Relaxed crystal structures

ThB2O5 (C2/c), relaxed in r2SCAN:
{"group": "C2/c", "cell": {"a": 11.586, "b": 6.956, "c": 10.301, "beta": 101.52}, "sites": [["Th", "8f", 0.1818, 0.2009, 0.3066], ["B", "8f", 0.0254, 0.2542, 0.5], ["B", "8f", 0.1341, 0.3031, 0.8581], ["O", "8f", 0.024, 0.1949, 0.1253], ["O", "8f", 0.0361, 0.325, 0.9108], ["O", "8f", 0.1459, 0.2529, 0.5309], ["O", "8f", 0.1827, 0.4615, 0.8108], ["O", "8f", 0.1858, 0.1316, 0.8405]]}

Ce3Th4O14 (C2/m), relaxed in r2SCAN:
{"group": "C2/m", "cell": {"a": 12.368, "b": 5.535, "c": 8.754, "beta": 98.09}, "sites": [["Ce", "2a", 0, 0, 0], ["Ce", "4i", 0.4291, 0, 0.285], ["Th", "4i", 0.1418, 0, 0.4282], ["Th", "4i", 0.2861, 0, 0.8582], ["O", "4h", 0, 0.2554, 0.5], ["O", "8j", 0.0689, 0.2498, 0.213], ["O", "8j", 0.1409, 0.2495, 0.9282], ["O", "8j", 0.213, 0.2526, 0.6443]]}

Sr2ThO4 (Pbam), relaxed in r2SCAN:
{"group": "Pbam", "cell": {"a": 6.146, "b": 10.548, "c": 3.681}, "sites": [["Sr", "4g", 0.0571, 0.3209, 0], ["Th", "2b", 0, 0, 0.5], ["O", "4g", 0.231, 0.0399, 0], ["O", "4h", 0.1514, 0.8023, 0.5]]}

Sr2ThO4 (Pbam), relaxed in PBEsol:
{"group": "Pbam", "cell": {"a": 6.094, "b": 10.458, "c": 3.658}, "sites": [["Sr", "4g", 0.0565, 0.3211, 0], ["Th", "2b", 0, 0, 0.5], ["O", "4g", 0.2311, 0.0391, 0], ["O", "4h", 0.1523, 0.8017, 0.5]]}
